Relaxed point defects in Y12Sn5S28 (P1)

Each is one defect in a periodic cell, named by the atoms that it adds and removes. Nearby atoms may have rearranged, and its site needn't be the most stable one. Unless it was free, the lattice is the bulk crystal's, which may come from another functional.

Y in place of one S atom (S55Sn10Y25, charge +5), loosely relaxed in r2SCAN+rVV10:
90
Lattice="4.855 -10.3843 -0.0147 4.8485 -3.1313 -9.9183 14.5452 10.3741 0.0226" pbc="T T T"
S 13.023 -1.679 -9.701
Y 14.531 3.085 -9.604
S 9.186 -10.523 -9.506
Y 9.661 -7.807 -9.497
S 10.174 0.084 -9.401
S 19.996 0.065 -9.384
Y 19.705 2.921 -9.409
S 12.365 -8.395 -9.234
S 17.221 -5.175 -9.168
S 6.974 -5.056 -9.219
S 21.81 -3.004 -9.25
Y 15.086 -7.497 -9.057
S 17.008 1.894 -9.063
Sn 12.144 -0.135 -8.03
Sn 21.902 0.155 -7.968
Y 7.705 -0.385 -7.8
S 12.611 2.192 -7.729
S 7.532 -7.841 -7.621
S 9.402 -2.69 -7.613
S 10.372 -5.931 -7.46
S 15.294 -2.591 -7.472
S 19.091 -2.605 -7.461
Y 17.269 -0.498 -7.439
S 5.639 -2.265 -7.265
S 18.776 4.5 -7.26
S 13.976 -5.773 -7.186
S 15.179 4.38 -7.212
Sn 7.35 -3.919 -7.136
Sn 17.188 -3.988 -7.038
Sn 12.233 -7.544 -6.874
Sn 17.026 2.754 -6.73
Y 16.851 6.55 -6.682
S 10.543 -9.387 -6.375
Y 11.941 -3.986 -6.297
S 9.377 1.29 -6.308
S 15.258 0.913 -6.186
S 18.992 1.193 -6.162
S 21.876 -1.145 -5.987
S 12.326 -1.245 -5.935
Y 9.277 -7.208 -5.249
S 7.371 -5.259 -5.195
S 12.208 4.978 -5.142
Y 5.073 -6.811 -4.815
Y 14.321 3.16 -4.822
S 17.188 -1.64 -4.681
S 4.301 -3.764 -4.573
Y 4.843 -1.056 -4.582
Y 9.87 3.628 -4.63
S 11.959 -6.558 -4.487
S 13.981 -3.717 -4.459
S 15.115 6.838 -4.457
Y 10.145 -0.56 -4.37
S 7.183 -8.652 -4.336
S 7.543 -1.625 -4.296
S 16.957 3.701 -4.276
S 10.272 -3.436 -4.229
Y 14.689 -0.913 -4.191
Y 19.689 -0.691 -4.178
S 11.981 1.877 -4.164
Sn 17.001 6.862 -3.019
Y 12.403 6.702 -2.888
Y 7.714 -3.957 -2.787
Sn 12.257 -3.307 -2.83
S 2.674 -1.136 -2.674
S 9.165 1.219 -2.622
S 15.008 1.187 -2.601
S 9.239 -6.243 -2.527
S 12.204 -0.932 -2.476
S 5.321 0.825 -2.507
S 18.991 1.21 -2.464
S 5.676 -5.793 -2.269
S 14.06 4.496 -2.305
Sn 7.239 -7.612 -2.193
S 10.416 4.579 -2.071
Sn 12.233 2.998 -2.019
Y 7.411 -0.628 -1.821
Y 6.888 2.889 -1.836
S 15.206 -2.377 -1.561
Y 16.942 2.732 -1.64
S 14.124 7.943 -1.294
S 5.672 -2.581 -1.217
S 12.19 -4.882 -1.059
S 17.085 5.498 -1.091
S 9.223 -2.455 -0.985
Y 4.133 -0.552 -0.427
Y 14.505 -0.109 -0.296
Y 10.477 -0.207 -0.207
S 2.391 1.471 -0.223
Y 19.438 -0.051 -0.125
S 12.32 1.64 -0.098

Y in place of one S atom (S55Sn10Y25, charge +2, atomic moments summing to 0.7 μB), loosely relaxed in r2SCAN+rVV10:
90
Lattice="4.855 -10.3843 -0.0147 4.8485 -3.1313 -9.9183 14.5452 10.3741 0.0226" pbc="T T T"
Y 14.476 2.695 -9.771
S 14.078 -0.103 -9.551
Y 9.613 -7.554 -9.549
S 9.197 -10.386 -9.401
Y 14.907 -7.428 -9.371
S 12.117 -2.942 -9.39
S 10.271 0.086 -9.378
S 7.247 -5.042 -9.255
S 16.876 -5.025 -9.298
S 21.779 -2.883 -9.346
S 17.173 1.971 -9.257
S 19.95 0.174 -9.213
Y 19.889 3.041 -9.25
S 12.239 -8.458 -9.072
Sn 12.242 0.087 -8.02
Y 17.185 -0.471 -7.853
Sn 7.406 -10.083 -7.848
S 12.42 2.501 -7.705
Y 7.464 -0.466 -7.577
S 15.126 4.613 -7.642
S 7.507 -7.739 -7.524
S 9.278 -2.609 -7.517
S 15.171 -2.431 -7.45
S 18.927 -2.569 -7.42
S 5.45 -2.475 -7.382
S 10.377 -5.979 -7.29
S 18.824 4.682 -7.256
S 14.005 -5.924 -7.16
Sn 7.33 -3.951 -7.1
Sn 16.959 -3.985 -7.146
Sn 17.006 3.021 -7.053
Y 12.055 -3.801 -6.798
Y 16.838 6.702 -6.752
Sn 12.217 -7.609 -6.698
S 15.13 0.787 -6.261
S 10.368 -9.408 -6.187
S 9.28 1.125 -6.189
S 18.948 1.146 -6.092
S 12.096 -1.145 -5.988
S 7.427 -11.475 -5.928
Y 14.015 3.173 -5.522
S 7.313 -5.296 -5.152
S 12.134 5.106 -5.126
Y 9.382 -7.157 -4.908
Y 4.971 -6.631 -4.691
S 7.405 -1.667 -4.653
S 4.171 -3.773 -4.576
S 13.868 -3.76 -4.579
S 10.224 -3.59 -4.53
S 17.063 -1.593 -4.542
Y 9.952 3.376 -4.526
S 15.099 6.798 -4.441
S 12.055 -6.75 -4.271
Y 16.94 1.051 -4.319
S 7.031 -8.48 -4.204
Y 14.266 -1.099 -4.238
Y 4.895 -0.981 -4.236
Y 19.841 -0.8 -4.186
Y 9.884 -0.742 -4.245
S 12.19 1.84 -4.159
S 16.687 3.672 -4.088
Sn 12.045 -3.472 -3.012
Sn 16.965 6.902 -2.934
Y 7.518 -3.695 -2.842
Y 12.243 6.729 -2.823
S 5.181 1.097 -2.59
S 9.199 1.21 -2.592
S 2.564 -1.105 -2.524
S 12.119 -1.098 -2.55
S 15.067 0.934 -2.437
S 18.85 1.07 -2.42
S 9.157 -5.96 -2.342
S 5.591 -5.789 -2.162
S 10.702 4.534 -2.186
Sn 12.938 3.195 -2.124
Sn 7.334 -7.471 -2.033
Y 7.143 2.596 -1.636
S 5.466 -2.53 -1.459
S 15.083 -2.524 -1.544
Y 16.894 2.618 -1.272
S 12.15 -4.983 -1.196
S 9.231 -2.472 -1.242
S 14.094 7.801 -1.247
S 16.982 5.42 -1.084
S 12.27 1.528 -0.385
Y 4.682 -0.245 -0.318
Y 9.907 0.004 -0.286
Y 14.32 -0.366 -0.179
S 2.408 1.441 -0.172
Y 0.133 -0.197 -0.109

Y in place of one S atom (S55Sn10Y25, charge +4, atomic moments summing to 0.7 μB), loosely relaxed in r2SCAN+rVV10:
90
Lattice="4.855 -10.3843 -0.0147 4.8485 -3.1313 -9.9183 14.5452 10.3741 0.0226" pbc="T T T"
Y 14.944 -3.348 -9.835
Y 14.582 3.088 -9.617
S 9.188 -10.531 -9.526
Y 9.674 -7.801 -9.536
Y 15.053 -7.386 -9.366
S 10.336 0.094 -9.41
S 19.974 0.081 -9.37
Y 19.786 2.958 -9.379
S 12.403 -8.428 -9.327
S 21.788 -2.986 -9.329
S 12.21 -2.946 -9.282
S 17.133 -5.059 -9.237
S 7.088 -5.007 -9.244
S 17.068 1.935 -9.095
Sn 21.915 0.16 -7.972
Y 7.565 -0.371 -7.76
S 7.553 -7.842 -7.642
S 12.446 2.583 -7.646
S 10.333 -5.873 -7.501
S 9.285 -2.585 -7.484
S 19.098 -2.612 -7.51
Y 17.361 -0.456 -7.511
S 14.11 -5.706 -7.371
Sn 11.508 0.449 -7.376
S 15.31 -2.417 -7.314
S 5.543 -2.314 -7.291
S 15.2 4.413 -7.236
S 18.797 4.503 -7.245
Sn 17.171 -3.951 -7.073
Sn 7.301 -3.92 -7.123
Sn 12.248 -7.447 -6.98
Y 12.034 -3.8 -6.725
Sn 17.033 2.768 -6.732
Y 16.877 6.576 -6.724
S 10.47 -9.414 -6.352
S 15.239 0.953 -6.284
S 19.021 1.204 -6.158
S 9.414 1.045 -6.132
S 21.86 -1.147 -5.996
S 12.379 -1.171 -5.915
Y 9.379 -7.179 -5.223
S 7.351 -5.34 -5.24
S 12.278 5.088 -5.12
Y 5.059 -6.855 -4.763
Y 14.284 3.151 -4.847
Y 9.907 3.795 -4.742
S 4.299 -3.775 -4.589
S 14.013 -3.724 -4.607
S 17.268 -1.576 -4.642
Y 4.827 -1.04 -4.582
S 12.059 -6.667 -4.382
S 10.339 -3.514 -4.417
S 7.544 -1.647 -4.377
S 15.165 6.859 -4.443
S 7.243 -8.625 -4.32
Y 14.737 -0.94 -4.261
S 16.928 3.676 -4.284
Y 10.216 -0.675 -4.108
Y 19.763 -0.677 -4.141
S 11.887 1.91 -4.135
Sn 12.273 -3.428 -2.987
Sn 17.049 6.919 -2.991
Y 7.68 -3.999 -2.905
Y 12.482 6.746 -2.867
S 2.746 -1.103 -2.608
S 14.955 1.18 -2.644
S 9.305 -6.215 -2.499
S 12.385 -1.063 -2.5
S 5.34 0.84 -2.51
S 18.994 1.233 -2.48
S 5.709 -5.843 -2.264
S 14.066 4.462 -2.317
Sn 7.33 -7.611 -2.16
S 9.183 1.151 -2.205
S 10.429 4.605 -2.109
Sn 12.214 2.995 -1.987
Y 7.341 -0.752 -1.862
Y 6.967 2.839 -1.838
Y 16.904 2.687 -1.644
S 15.301 -2.399 -1.526
S 5.605 -2.682 -1.343
S 9.368 -2.477 -1.314
S 14.204 7.962 -1.279
S 12.291 -4.898 -1.101
S 17.098 5.459 -1.122
Y 14.414 -0.137 -0.352
Y 4.929 -10.393 -0.157
Y 4.433 -0.471 -0.204
S 2.484 1.437 -0.211
S 12.145 1.554 -0.116

Y in place of one Sn atom (S56Sn9Y25, charge -1), loosely relaxed in r2SCAN+rVV10:
90
Lattice="4.855 -10.3843 -0.0147 4.8485 -3.1313 -9.9183 14.5452 10.3741 0.0226" pbc="T T T"
S 9.142 -10.493 -9.552
Y 9.64 -7.69 -9.59
Y 14.522 2.695 -9.577
S 13.998 -0.131 -9.534
Y 14.992 -7.44 -9.386
S 12.071 -3.038 -9.357
S 21.774 -3.034 -9.352
S 19.964 0.072 -9.365
Y 19.815 2.958 -9.359
S 7.245 -5.054 -9.34
S 16.872 -5.045 -9.326
S 10.276 0.064 -9.343
S 17.153 1.833 -9.246
S 12.301 -8.503 -9.121
Sn 12.237 0.174 -7.952
Sn 21.9 0.163 -7.961
S 7.518 -7.844 -7.642
S 9.304 -2.718 -7.55
Y 7.623 -0.51 -7.6
Y 17.262 -0.502 -7.601
S 12.363 2.54 -7.638
S 18.998 -2.65 -7.549
S 15.205 -2.484 -7.378
S 5.543 -2.405 -7.382
S 15.098 4.451 -7.378
S 10.376 -6.021 -7.334
S 13.959 -5.896 -7.26
S 18.921 4.605 -7.279
Sn 7.298 -4.034 -7.179
Sn 17.055 -4.025 -7.169
Sn 12.213 -7.64 -6.775
Y 12.014 -3.805 -6.774
Y 17.062 2.791 -6.81
Y 16.851 6.554 -6.772
S 10.413 -9.44 -6.306
S 15.195 0.905 -6.259
S 9.299 1.158 -6.156
S 19.026 1.091 -6.149
S 21.936 -1.155 -5.98
S 12.182 -1.147 -5.978
S 7.375 -5.329 -5.192
S 12.194 5.053 -5.178
Y 9.41 -7.21 -4.981
Y 14.244 3.174 -4.973
Y 5.064 -6.823 -4.726
Y 9.909 3.554 -4.715
S 4.259 -3.789 -4.621
S 13.943 -3.787 -4.622
S 7.503 -1.622 -4.634
S 17.185 -1.643 -4.627
S 10.299 -3.549 -4.481
S 15.144 6.828 -4.481
Y 4.912 -1.03 -4.393
Y 14.6 -1.007 -4.398
S 12.061 -6.764 -4.326
S 7.17 -8.572 -4.243
Y 10.009 -0.694 -4.17
Y 19.708 -0.697 -4.207
S 11.998 1.809 -4.207
S 16.922 3.632 -4.247
Sn 12.189 -3.458 -3.011
Sn 17.028 6.907 -3.008
Y 7.591 -3.715 -2.9
Y 12.423 6.663 -2.87
S 2.658 -1.107 -2.628
S 12.343 -1.102 -2.609
S 5.308 0.994 -2.637
S 15.007 0.987 -2.615
S 9.198 1.159 -2.473
S 18.929 1.158 -2.465
S 9.238 -6.035 -2.402
S 14.082 4.351 -2.422
S 5.704 -5.804 -2.229
S 10.509 4.565 -2.243
Sn 7.382 -7.529 -2.079
Sn 12.227 2.885 -2.042
Y 16.836 2.645 -1.656
Y 7.128 2.621 -1.631
S 5.552 -2.636 -1.436
S 15.23 -2.637 -1.442
S 9.309 -2.494 -1.286
S 14.158 7.894 -1.277
S 12.221 -4.971 -1.183
S 17.058 5.431 -1.152
Y 4.672 -0.362 -0.391
Y 14.379 -0.367 -0.373
Y 0.099 -0.072 -0.163
Y 9.809 -0.07 -0.16
S 2.495 1.425 -0.191
S 12.19 1.413 -0.198

Sn in place of one S atom (S55Sn11Y24, charge -2), loosely relaxed in r2SCAN+rVV10:
90
Lattice="4.855 -10.3843 -0.0147 4.8485 -3.1313 -9.9183 14.5452 10.3741 0.0226" pbc="T T T"
S 13.916 -0.411 -9.609
Y 14.5 2.745 -9.616
S 9.132 -10.39 -9.426
Y 9.665 -7.662 -9.359
Y 15.003 -7.552 -9.426
S 16.964 -5.123 -9.353
S 10.336 0.051 -9.388
Y 19.763 3.065 -9.353
S 21.754 -2.888 -9.329
S 19.942 0.201 -9.316
S 7.14 -4.927 -9.199
S 12.303 -8.542 -9.064
S 17.072 1.875 -9.148
S 10.285 -3.072 -8.312
Sn 12.28 0.117 -7.944
Sn 21.836 0.293 -7.89
S 12.378 2.49 -7.707
S 15.016 4.683 -7.584
S 7.456 -7.73 -7.532
S 15.196 -2.653 -7.511
S 18.938 -2.544 -7.477
Y 7.315 -0.529 -7.518
Y 17.128 -0.461 -7.459
S 5.308 -2.414 -7.269
S 18.784 4.651 -7.34
S 10.472 -6.07 -7.198
S 14.098 -6.054 -7.167
Sn 17.115 -4.094 -7.178
Sn 7.651 -3.606 -7.106
Sn 16.967 2.877 -6.832
Y 16.858 6.657 -6.807
Sn 12.267 -7.684 -6.699
Y 12.26 -3.954 -6.683
S 10.317 -9.385 -6.323
S 14.983 0.777 -6.294
S 9.281 0.993 -6.198
S 18.913 1.146 -6.065
S 12.153 -1.23 -5.974
S 21.761 -1.078 -5.959
S 7.367 -5.269 -5.259
S 12.214 4.973 -5.189
Y 14.492 3.301 -5.104
Y 9.351 -7.187 -4.898
Y 5.041 -6.688 -4.854
S 4.322 -3.772 -4.587
S 10.312 -3.612 -4.558
S 7.427 -1.571 -4.574
S 17.082 -1.609 -4.628
Y 4.778 -1.056 -4.605
Y 9.999 3.33 -4.625
S 15.076 6.847 -4.552
S 14.006 -3.7 -4.505
S 12.12 -6.791 -4.289
Y 14.497 -0.884 -4.275
S 12.251 1.799 -4.261
S 7.035 -8.5 -4.206
Y 9.966 -0.778 -4.232
Y 19.597 -0.653 -4.106
S 16.99 3.897 -3.968
Sn 16.958 6.581 -3.107
Y 7.581 -3.769 -2.965
Sn 12.144 -3.454 -2.991
S 5.155 1.03 -2.867
Y 12.364 6.658 -2.928
S 2.626 -1.318 -2.765
S 9.343 1.22 -2.608
S 12.217 -1.073 -2.548
S 15.059 1.017 -2.46
S 14.143 4.451 -2.425
S 9.166 -6.044 -2.32
S 18.927 1.163 -2.297
S 5.612 -5.685 -2.216
S 10.601 4.501 -2.223
Sn 12.408 2.862 -2.093
Sn 7.209 -7.459 -2.046
Y 7.07 2.474 -1.704
S 15.215 -2.619 -1.455
Y 16.871 2.732 -1.5
S 9.372 -2.545 -1.38
S 14.097 7.932 -1.321
S 12.23 -5.056 -1.234
S 5.867 -2.523 -1.066
S 17.107 5.579 -0.958
Y 4.213 -0.405 -0.766
Y 10.215 -0.12 -0.349
Y 14.449 -0.394 -0.236
S 2.388 1.5 -0.124
S 12.362 1.519 -0.141
Sn 7.233 -0.517 -0.008
Y 0.075 -0.119 -0.013

Sn in place of one Y atom (S56Sn11Y23, charge +1), relaxed in r2SCAN+rVV10:
90
Lattice="4.855 -10.3843 -0.0147 4.8485 -3.1313 -9.9183 14.5452 10.3741 0.0226" pbc="T T T"
S 9.126 -10.419 -9.58
Y 9.595 -7.534 -9.601
Y 14.478 2.685 -9.562
S 13.982 -0.122 -9.534
Y 14.936 -7.459 -9.428
S 7.648 -5.295 -9.377
S 12.1 -3.053 -9.359
S 10.232 0.026 -9.4
S 16.901 -5.062 -9.321
S 21.726 -2.969 -9.272
S 19.96 0.061 -9.299
Y 19.857 2.897 -9.283
S 12.248 -8.507 -9.132
S 17.145 1.882 -9.094
Sn 12.177 0.155 -7.986
Sn 21.947 0.146 -7.935
S 5.477 -2.749 -7.677
S 12.316 2.525 -7.662
S 7.501 -7.872 -7.598
S 9.329 -2.67 -7.585
S 19.033 -2.714 -7.571
Y 7.548 -0.556 -7.646
Y 17.308 -0.508 -7.578
S 15.236 -2.456 -7.371
S 10.405 -6.053 -7.284
S 13.975 -5.917 -7.267
Sn 7.46 -4.154 -7.314
S 15.2 4.355 -7.29
S 18.774 4.494 -7.263
Sn 17.043 -4.034 -7.163
Sn 12.219 -7.683 -6.768
Y 12.047 -3.82 -6.774
Sn 17.041 2.736 -6.748
Y 16.842 6.542 -6.674
S 10.392 -9.505 -6.296
S 15.239 0.947 -6.288
S 9.286 1.117 -6.195
S 18.987 1.179 -6.12
S 21.971 -1.163 -5.952
S 12.207 -1.134 -5.985
S 7.413 -5.331 -5.253
S 12.227 5.084 -5.142
Y 9.406 -7.277 -4.952
Y 14.259 3.182 -4.929
Y 5.089 -6.707 -4.786
S 7.46 -1.686 -4.813
S 4.284 -3.778 -4.662
Y 9.918 3.562 -4.722
S 13.962 -3.781 -4.609
S 17.228 -1.608 -4.613
S 10.299 -3.55 -4.505
Y 14.619 -1.022 -4.399
S 15.148 6.871 -4.395
S 12.074 -6.766 -4.325
Y 4.943 -0.989 -4.277
S 16.928 3.638 -4.3
S 7.078 -8.55 -4.214
Y 9.977 -0.717 -4.213
Y 19.769 -0.681 -4.189
S 12.014 1.828 -4.223
Y 7.605 -3.715 -2.966
Sn 12.176 -3.453 -3.027
Sn 17.102 6.962 -2.994
Y 12.473 6.723 -2.842
S 5.277 1.097 -2.653
S 2.667 -1.068 -2.623
S 12.358 -1.093 -2.628
S 14.994 1.016 -2.639
S 9.221 1.166 -2.506
S 9.206 -6.014 -2.404
S 18.783 1.059 -2.367
S 14.091 4.381 -2.332
S 5.675 -5.783 -2.248
S 10.553 4.617 -2.224
Sn 12.211 2.883 -2.057
Sn 7.355 -7.506 -2.047
Y 7.173 2.655 -1.659
S 5.565 -2.548 -1.594
Y 16.742 2.719 -1.622
S 15.294 -2.613 -1.401
S 9.309 -2.474 -1.338
S 12.212 -4.953 -1.19
S 17.042 5.443 -1.176
S 14.286 8.043 -1.116
Y 14.284 -0.369 -0.438
Y 4.712 -0.3 -0.416
Y 9.814 -0.068 -0.183
Sn 19.176 -0.004 -0.206
S 2.34 1.308 -0.248
S 12.175 1.455 -0.181

Sn in place of one Y atom (S112Sn21Y47, charge -1), relaxed in r2SCAN+rVV10:
180
Lattice="-9.7067 7.2581 -9.9076 0.0034 -13.5105 -9.9369 -14.5452 -10.3741 -0.0226" pbc="T T T"
S -18.834 -13.427 -19.291
Sn -16.864 -13.262 -17.914
Y -21.495 -14.002 -17.553
S -19.793 -16.194 -17.514
S -16.823 -10.922 -17.514
S -9.039 -5.564 -17.316
S -13.863 -9.046 -17.166
S -10.27 -8.985 -17.188
Sn -21.776 -17.513 -17.119
Sn -12.07 -10.708 -16.751
Sn -21.745 -10.743 -16.708
Y -12.217 -6.895 -16.703
S -23.561 -12.547 -16.255
S -13.861 -12.54 -16.262
S -19.829 -12.338 -16.1
S -16.896 -14.62 -15.954
S -12.042 -4.227 -15.912
S -7.193 -8.453 -15.129
S -16.887 -8.421 -15.129
Y -14.845 -10.309 -14.92
Y -10 0.052 -14.897
Y -19.175 -9.927 -14.682
Y -9.514 -9.93 -14.657
S -15.149 -17.273 -14.573
S -21.601 -15.112 -14.605
S -11.914 -15.115 -14.6
S -20.005 -6.892 -14.558
S -16.749 -4.72 -14.576
S -10.303 -6.891 -14.54
S -18.795 -17.027 -14.449
Y -14.495 -14.498 -14.368
S -13.951 -6.62 -14.414
S -21.883 -9.868 -14.267
Y -9.638 -4.132 -14.329
Y -9.396 -14.174 -14.159
S -17.094 -11.678 -14.175
S -7.417 -11.675 -14.176
S -12.19 -9.879 -14.244
S -12.259 -1.29 -14.162
Y -19.08 -14.182 -14.139
Y -14.233 -3.784 -14.116
Sn -16.913 -16.946 -12.97
Y -11.809 -17.205 -12.86
Sn -21.76 -6.564 -12.946
Sn -12.069 -6.557 -12.939
Y -16.654 -6.812 -12.834
Y -6.972 -6.823 -12.84
S -16.742 -14.589 -12.577
S -7.095 -14.592 -12.572
S -14.095 -12.504 -12.59
S -4.437 -12.452 -12.596
S -9.239 -2.12 -12.583
S -11.893 -4.198 -12.549
S -19.877 -12.32 -12.436
S -10.188 -12.328 -12.434
S -15.04 -1.92 -12.42
S -15.017 -9.13 -12.337
S -5.327 -9.123 -12.339
S -10.151 1.23 -12.332
S -13.697 -19.293 -12.18
S -18.546 -8.908 -12.176
S -8.855 -8.909 -12.161
Sn -16.866 -10.629 -12.012
Sn -7.171 -10.628 -12.012
Sn -12.03 -0.228 -11.999
Y -12.269 -10.873 -11.598
Y -2.574 -10.878 -11.587
Y -17.146 -0.493 -11.565
Y -7.415 -0.497 -11.568
S -13.86 -16.141 -11.387
S -18.715 -5.751 -11.377
S -9.014 -5.747 -11.365
S -10.112 -15.995 -11.224
S -14.94 -5.592 -11.21
S -5.243 -5.606 -11.224
S -10.073 4.772 -11.196
S -16.88 -18.461 -11.146
S -21.727 -8.08 -11.124
S -12.04 -8.072 -11.116
Y -14.728 -13.862 -10.356
Y -5.035 -13.876 -10.375
Y -19.592 -3.476 -10.333
Y -9.889 -3.464 -10.336
Y -19.291 -13.557 -10.133
Y -9.591 -13.569 -10.133
S -16.897 -12.067 -10.144
S -7.2 -12.071 -10.148
Y -14.464 -3.157 -10.103
S -21.766 -1.683 -10.136
S -12.06 -1.671 -10.133
Sn -14.595 2.687 -9.747
S -15.106 -20.875 -9.598
Y -14.597 -18.058 -9.627
S -19.937 -10.492 -9.581
S -10.254 -10.491 -9.586
Y -19.439 -7.677 -9.614
Y -9.75 -7.677 -9.614
S -15.143 -0.155 -9.58
Y -9.255 -17.804 -9.401
S -17.045 -15.426 -9.372
S -7.384 -15.404 -9.37
S -12.172 -13.397 -9.399
S -2.483 -13.405 -9.404
S -13.981 -10.3 -9.387
S -4.285 -10.306 -9.385
Y -14.12 -7.416 -9.397
Y -4.42 -7.43 -9.412
S -17.045 -3.051 -9.388
S -7.326 -3.022 -9.385
S -9.106 0.065 -9.366
Y -9.249 2.95 -9.363
S -21.89 -5.035 -9.335
S -12.203 -5.025 -9.333
S -11.954 -18.871 -9.142
S -16.8 -8.487 -9.127
S -7.106 -8.494 -9.131
S -11.863 1.887 -9.11
Sn -12.021 -10.196 -8.012
Sn -2.33 -10.201 -8.001
Sn -7.156 0.166 -7.975
S -11.878 -7.83 -7.681
S -2.186 -7.836 -7.68
S -14.921 -13.082 -7.614
S -5.238 -13.074 -7.601
Y -16.637 -10.884 -7.615
Y -6.946 -10.887 -7.625
S -10.096 -2.677 -7.582
Y -11.801 -0.471 -7.61
S -7.013 2.534 -7.648
S -13.875 -16.388 -7.363
S -9.031 -12.819 -7.409
S -9.033 -6.008 -7.356
S -4.178 -2.454 -7.403
S -13.894 -2.426 -7.398
S -10.292 -16.247 -7.287
S -18.73 -6.005 -7.342
S -15.143 -5.871 -7.268
S -5.438 -5.878 -7.29
Sn -16.91 -14.392 -7.225
Sn -7.218 -14.397 -7.213
Sn -12.081 -3.992 -7.182
Y -12.225 -14.167 -6.818
Sn -16.898 -7.625 -6.781
Sn -7.191 -7.622 -6.789
Y -17.086 -3.78 -6.798
Y -7.405 -3.783 -6.801
S -18.682 -9.435 -6.305
S -9.003 -9.426 -6.332
S -14.935 -9.19 -6.203
S -5.251 -9.208 -6.196
S -10.118 1.194 -6.175
S -12.026 -11.496 -6.024
S -7.161 -1.12 -5.979
S -12.047 -5.317 -5.22
S -2.335 -5.328 -5.232
Y -10.007 -7.195 -5.007
Y -5.159 3.164 -4.971
S -16.697 -11.973 -4.757
Y -14.355 -6.794 -4.734
Y -4.654 -6.793 -4.748
S -5.502 -3.805 -4.68
S -13.93 -13.893 -4.528
S -9.123 -3.518 -4.514
Y -9.628 -11.392 -4.433
S -12.258 -8.553 -4.265
S -7.354 -6.76 -4.349
S -17.046 -6.733 -4.337
Y -4.742 -1.066 -4.315
Y -14.204 -11.033 -4.228
Y -2.038 -3.678 -2.972
Sn -7.232 -3.441 -3.043
S -11.886 -11.463 -2.653
S -9.254 -9.381 -2.674
S -15.036 -9.197 -2.513
S -10.173 -6.022 -2.437
S -3.969 -5.742 -2.29
Sn -12.024 -7.508 -2.098
S -4.122 -2.462 -1.766
S -7.241 -4.97 -1.235
Y -14.449 -10.436 -0.203
